Relaxed crystal structures

ZrSe5 (Cmcm), relaxed in r2SCAN+rVV10:
{"group": "Cmcm", "cell": {"a": 3.705, "b": 13.807, "c": 12.355}, "sites": [["Zr", "4c", 0, 0.1762, 0.25], ["Se", "4c", 0, 0.8222, 0.25], ["Se", "8f", 0, 0.2825, 0.0601], ["Se", "8f", 0, 0.441, 0.6541]]}

HfZr3Se6 (C2/m), relaxed in r2SCAN+rVV10:
{"group": "C2/m", "cell": {"a": 6.491, "b": 11.254, "c": 6.582, "beta": 108.95}, "sites": [["Hf", "2a", 0, 0, 0], ["Zr", "2d", 0, 0.5, 0.5], ["Zr", "4g", 0, 0.3292, 0], ["Se", "4i", 0.239, 0, 0.7456], ["Se", "8j", 0.2458, 0.169, 0.264]]}

Zr3NbSe8 (R-3m), relaxed in r2SCAN+rVV10:
{"group": "R-3m", "cell": {"a": 7.438, "c": 19.026}, "sites": [["Zr", "9d", 0.5, 0, 0.5], ["Nb", "3b", 0, 0, 0.5], ["Se", "6c", 0, 0, 0.2508], ["Se", "18h", 0.1627, 0.8373, 0.5832]]}

Zr3TaSe8 (R-3m), relaxed in r2SCAN+rVV10:
{"group": "R-3m", "cell": {"a": 7.414, "c": 19.007}, "sites": [["Zr", "9d", 0.5, 0, 0.5], ["Ta", "3b", 0, 0, 0.5], ["Se", "6c", 0, 0, 0.2513], ["Se", "18h", 0.1611, 0.8389, 0.5834]]}

ZrTa2Se6 (C2/m), relaxed in r2SCAN+rVV10:
{"group": "C2/m", "cell": {"a": 13.99, "b": 3.573, "c": 8.804, "beta": 108.79}, "sites": [["Zr", "2a", 0, 0, 0], ["Ta", "4i", 0.33, 0, 0.6612], ["Se", "4i", 0.0305, 0, 0.3168], ["Se", "4i", 0.3088, 0, 0.3584], ["Se", "4i", 0.3534, 0, 0.9674]]}
